Relaxed structures: Pm-3m PrMg(100) on Fm-3m TiN(100)

5 cells of PrMg(100) on 8 of TiN(100), with [02-1] along [001]; the film is strained by −3.2% and −3.2% in the plane and +5.3% along its normal. The learned potential PET-MAD placed the film on the substrate, for up to three pairs of terminations. DFT then relaxed up to 6 Å on each side of the interface, with the rest of the substrate held and the rest of the film rigid, and the same atoms of each slab alone.

The interface (15 Mg, 48 N, 15 Pr and 48 Ti atoms), relaxed in r2SCAN+rVV10:
126
Lattice="5.9858 5.9858 0 -5.9858 5.9858 0 0 0 38.4" pbc="T T F"
N -2.991 2.993 7.25
N 0.001 2.993 7.25
N -5.984 5.985 7.25
N -2.992 5.985 7.25
N 0.001 5.985 7.25
N 2.994 5.985 7.25
N -2.992 8.978 7.25
N 0.001 8.978 7.25
Ti -1.496 4.487 7.432
Ti 1.496 4.487 7.432
Ti -4.489 7.48 7.432
Ti -1.496 7.48 7.432
Ti 1.496 7.48 7.432
Ti 4.489 7.48 7.432
Ti -1.496 10.473 7.432
Ti 1.496 10.473 7.432
Ti -0.002 2.991 9.433
Ti 2.991 2.991 9.433
N -1.497 4.488 9.413
N 1.496 4.488 9.413
Ti -2.995 5.984 9.433
Ti -0.002 5.984 9.433
Ti 2.991 5.984 9.433
Ti 5.984 5.984 9.433
N -4.49 7.481 9.413
N -1.497 7.481 9.413
N 1.496 7.481 9.413
N 4.489 7.481 9.413
Ti -0.002 8.977 9.433
Ti 2.991 8.977 9.433
N -1.497 10.473 9.413
N 1.496 10.473 9.413
Ti 1.494 1.496 11.513
N -0.001 2.992 11.543
N 2.992 2.992 11.543
Ti -1.499 4.489 11.513
Ti 1.494 4.489 11.513
Ti 4.487 4.489 11.513
N -2.993 5.984 11.543
N -0.001 5.984 11.543
N 2.992 5.984 11.543
N 5.985 5.984 11.543
Ti -1.499 7.482 11.513
Ti 1.494 7.482 11.513
Ti 4.487 7.482 11.513
N -0.001 8.977 11.543
N 2.992 8.977 11.543
Ti 1.494 10.475 11.513
N 1.494 1.495 13.577
Ti -0.006 2.998 13.65
N -1.498 4.488 13.617
N 1.49 4.499 13.616
N 4.487 4.489 13.617
N -1.488 7.486 13.618
N 1.494 7.483 13.634
N 4.476 7.478 13.617
N 1.498 10.463 13.62
Ti -2.959 3.014 13.676
Ti 2.995 2.998 13.651
Ti 3.012 5.949 13.674
Ti -2.99 5.979 13.653
Ti -0.037 5.962 13.674
Ti 5.977 5.981 13.652
Ti -0.025 9.013 13.677
N -0.008 2.973 15.732
N 2.972 2.999 15.734
Ti -1.501 4.489 15.726
Ti 1.457 4.541 15.729
Ti 4.487 4.491 15.727
N -5.972 5.978 15.738
N -2.987 6.001 15.74
Ti 4.434 7.445 15.734
Ti -4.487 7.473 15.663
Ti -1.448 7.517 15.734
Ti 1.528 10.422 15.74
N -0.015 6.001 15.784
N 2.972 5.973 15.784
Ti 1.492 7.485 15.778
N 0.011 8.992 15.788
N 3.003 8.962 15.788
Ti 0.004 2.893 17.698
Ti 2.893 2.994 17.7
Ti -5.898 5.992 17.709
Ti -2.992 6.071 17.711
Ti -2.897 2.971 17.818
Ti 2.96 5.894 17.81
Ti -0.092 6.005 17.809
N -4.487 7.48 17.81
Ti 0.008 9.073 17.818
N 1.428 4.466 17.938
N 4.506 7.418 17.945
N -1.522 7.544 17.941
N -4.432 4.507 17.951
N -1.49 4.482 18.002
N 4.479 4.491 18.006
N 1.491 7.481 17.971
Pr 0.448 4.162 20.393
Pr -3.655 4.83 20.42
Pr 4.778 6.487 20.41
Pr -1.876 8.368 20.403
Pr 1.472 7.467 20.526
Mg 1.423 1.509 22.436
Mg -2.056 2.799 22.574
Mg 2.738 4.952 22.576
Mg -1.034 6.148 22.6
Mg 0.101 9.912 22.594
Pr 1.445 7.458 24.529
Pr 0.276 3.863 24.593
Pr -3.41 5.068 24.56
Pr 5.024 6.304 24.564
Pr -2.171 8.602 24.588
Mg 1.431 1.47 26.543
Mg -2.161 2.667 26.543
Mg 2.628 5.062 26.543
Mg -0.964 6.259 26.543
Mg 0.234 9.85 26.543
Pr 0.231 3.862 28.696
Pr -3.361 5.059 28.696
Pr 5.019 6.256 28.696
Pr 1.428 7.454 28.696
Pr -2.164 8.651 28.696
Mg 1.428 1.464 30.832
Mg -2.163 2.661 30.832
Mg 2.625 5.056 30.832
Mg -0.966 6.253 30.832
Mg 0.231 9.844 30.832

The strained slab of Pm-3m PrMg(100) alone (15 Mg and 15 Pr atoms), relaxed in r2SCAN+rVV10:
30
Lattice="5.9858 5.9858 0 -5.9858 5.9858 0 0 0 24" pbc="T T F"
Pr 0.275 3.87 7.033
Pr -3.316 5.068 7.033
Pr 5.064 6.265 7.033
Pr 1.473 7.462 7.033
Pr -2.119 8.659 7.033
Mg 1.473 1.476 8.933
Mg -2.119 2.673 8.933
Mg 2.67 5.068 8.933
Mg -0.922 6.265 8.933
Mg 0.276 9.856 8.933
Pr 0.276 3.871 10.894
Pr -3.316 5.068 10.894
Pr 5.064 6.265 10.894
Pr 1.473 7.462 10.894
Pr -2.119 8.659 10.894
Mg 1.473 1.476 12.96
Mg -2.119 2.673 12.96
Mg 2.67 5.068 12.96
Mg -0.922 6.265 12.96
Mg 0.276 9.856 12.96
Pr 0.273 3.868 15.113
Pr -3.319 5.065 15.113
Pr 5.061 6.262 15.113
Pr 1.47 7.46 15.113
Pr -2.122 8.657 15.113
Mg 1.47 1.47 17.249
Mg -2.121 2.667 17.249
Mg 2.667 5.062 17.249
Mg -0.924 6.259 17.249
Mg 0.273 9.851 17.249

The interface (15 Mg, 48 N, 15 Pr and 48 Ti atoms), relaxed in r2SCAN+rVV10:
126
Lattice="5.9858 5.9858 0 -5.9858 5.9858 0 0 0 35.84" pbc="T T F"
N -2.991 2.993 6.714
N 0.001 2.993 6.714
N -5.984 5.985 6.714
N -2.992 5.985 6.714
N 0.001 5.985 6.714
N 2.994 5.985 6.714
N -2.992 8.978 6.714
N 0.001 8.978 6.714
Ti -1.496 4.487 6.897
Ti 1.496 4.487 6.897
Ti -4.489 7.48 6.897
Ti -1.496 7.48 6.897
Ti 1.496 7.48 6.897
Ti 4.489 7.48 6.897
Ti -1.496 10.473 6.897
Ti 1.496 10.473 6.897
Ti -0.002 2.991 8.898
Ti 2.991 2.991 8.898
N -1.497 4.488 8.877
N 1.496 4.488 8.877
Ti -2.995 5.984 8.898
Ti -0.002 5.984 8.898
Ti 2.991 5.984 8.898
Ti 5.984 5.984 8.898
N -4.49 7.481 8.877
N -1.497 7.481 8.877
N 1.496 7.481 8.877
N 4.489 7.481 8.877
Ti -0.002 8.977 8.898
Ti 2.991 8.977 8.898
N -1.497 10.473 8.877
N 1.496 10.473 8.877
Ti 1.494 1.496 10.978
N -0.001 2.992 11.007
N 2.992 2.992 11.007
Ti -1.499 4.489 10.978
Ti 1.494 4.489 10.978
Ti 4.487 4.489 10.978
N -2.993 5.984 11.007
N -0.001 5.984 11.007
N 2.992 5.984 11.007
N 5.985 5.984 11.007
Ti -1.499 7.482 10.978
Ti 1.494 7.482 10.978
Ti 4.487 7.482 10.978
N -0.001 8.977 11.007
N 2.992 8.977 11.007
Ti 1.494 10.475 10.978
N 1.494 1.496 13.08
Ti 0 2.993 13.121
Ti 2.993 2.992 13.12
N -1.499 4.49 13.082
N 1.497 4.493 13.08
N 4.489 4.491 13.093
Ti -3.002 5.98 13.124
Ti -0.003 5.985 13.125
Ti 2.99 5.987 13.125
Ti 5.983 5.983 13.12
N -1.497 7.481 13.085
N 1.495 7.481 13.096
N 4.487 7.481 13.092
Ti 0.005 8.985 13.128
Ti 2.99 8.98 13.126
N 1.492 10.474 13.085
Ti 1.498 1.505 15.204
N -0.007 2.988 15.22
N 2.996 2.999 15.22
Ti -1.505 4.482 15.207
Ti 1.502 4.483 15.206
N -2.995 5.988 15.211
N 0.002 5.989 15.214
N 2.994 5.99 15.249
N 5.976 5.989 15.24
Ti -1.498 7.496 15.21
Ti 1.497 7.492 15.224
Ti 4.483 7.485 15.217
N -0.001 8.98 15.245
N 2.988 8.973 15.237
Ti -1.501 10.469 15.218
Ti 1.494 10.468 15.21
Ti -0.018 2.968 17.242
Ti -3.013 5.989 17.225
Ti 0.02 6.001 17.223
Ti 3.014 3.018 17.251
N -1.508 4.497 17.334
N 1.468 4.489 17.307
Ti 3.01 5.995 17.309
Ti 5.953 5.992 17.275
N -4.471 7.496 17.343
N -1.494 7.463 17.338
Ti 2.987 8.944 17.275
Ti 0.001 9.001 17.301
N -1.483 1.494 17.428
N -4.495 4.515 17.355
N 4.479 4.483 17.435
N 1.497 7.488 17.443
Mg -1.704 4.375 19.444
Mg 1.31 4.491 19.39
Mg -4.652 4.746 19.51
Mg -1.358 7.321 19.466
Mg -4.209 7.696 19.514
Pr -1.175 1.384 20.199
Pr 4.25 4.328 20.226
Pr 1.695 7.667 20.173
Pr -2.959 6.016 21.872
Pr -0.048 5.291 21.985
Mg -0.769 8.231 22.723
Mg 1.497 2.615 22.892
Mg -2.266 3.136 22.916
Mg 2.932 6.035 23.04
Mg 0.204 11.052 23.006
Pr -0.883 1.321 25.242
Pr 0.314 4.913 25.242
Pr -3.277 6.11 25.242
Pr 1.511 8.504 25.242
Pr -2.08 9.701 25.242
Mg 1.514 2.516 27.35
Mg -2.077 3.713 27.35
Mg 2.712 6.108 27.35
Mg -0.88 7.305 27.35
Mg 0.317 10.896 27.35
Pr -0.88 1.317 29.328
Pr 0.317 4.908 29.328
Pr -3.275 6.105 29.328
Pr 1.514 8.499 29.328
Pr -2.078 9.697 29.328

The strained slab of Pm-3m PrMg(100) alone (15 Mg and 15 Pr atoms), relaxed in r2SCAN+rVV10:
30
Lattice="5.9858 5.9858 0 -5.9858 5.9858 0 0 0 24" pbc="T T F"
Mg 1.519 2.608 6.917
Mg -2.072 3.806 6.917
Mg 2.717 6.2 6.917
Mg -0.875 7.397 6.917
Mg 0.322 10.989 6.917
Pr -0.875 1.412 9.057
Pr 0.322 5.003 9.057
Pr -3.269 6.201 9.057
Pr 1.52 8.595 9.057
Pr -2.072 9.792 9.057
Mg 1.519 2.61 11.13
Mg -2.072 3.807 11.13
Mg 2.716 6.201 11.13
Mg -0.875 7.399 11.13
Mg 0.322 10.99 11.13
Pr -0.875 1.414 13.17
Pr 0.322 5.005 13.17
Pr -3.27 6.202 13.17
Pr 1.519 8.597 13.17
Pr -2.073 9.794 13.17
Mg 1.522 2.608 15.278
Mg -2.07 3.805 15.278
Mg 2.719 6.2 15.278
Mg -0.872 7.397 15.278
Mg 0.325 10.988 15.278
Pr -0.873 1.409 17.257
Pr 0.324 5 17.257
Pr -3.267 6.197 17.257
Pr 1.521 8.592 17.257
Pr -2.07 9.789 17.257
